Relaxed surfaces of In3Hf6N4 (R3m)

Miller indices refer to the conventional cell with roughly a = 3.2 Å, c = 68.8 Å. A slab's termination, or an adsorbate's site, needn't be the most stable one. Unless it was free, the lattice is the bulk crystal's, which may come from another functional.

A (0001) slab (6 Hf, 3 In and 4 N atoms), relaxed in r2SCAN with the first 7 atoms held:
13
Lattice="3.1983 0 0 -1.5992 2.7698 0 0 0 35.3368" pbc="T T F"
Hf 0 0 12.598
N 1.599 0.923 13.871
Hf 0 1.847 15.202
In 0 0 17.668
Hf 0 1.847 20.127
N 1.599 0.923 21.461
Hf 0 0 22.738
In 0 0 7.485
Hf 1.599 0.923 9.962
N 0 1.847 11.314
N 0 1.847 24.02
Hf 1.599 0.923 25.373
In 0 0 27.85
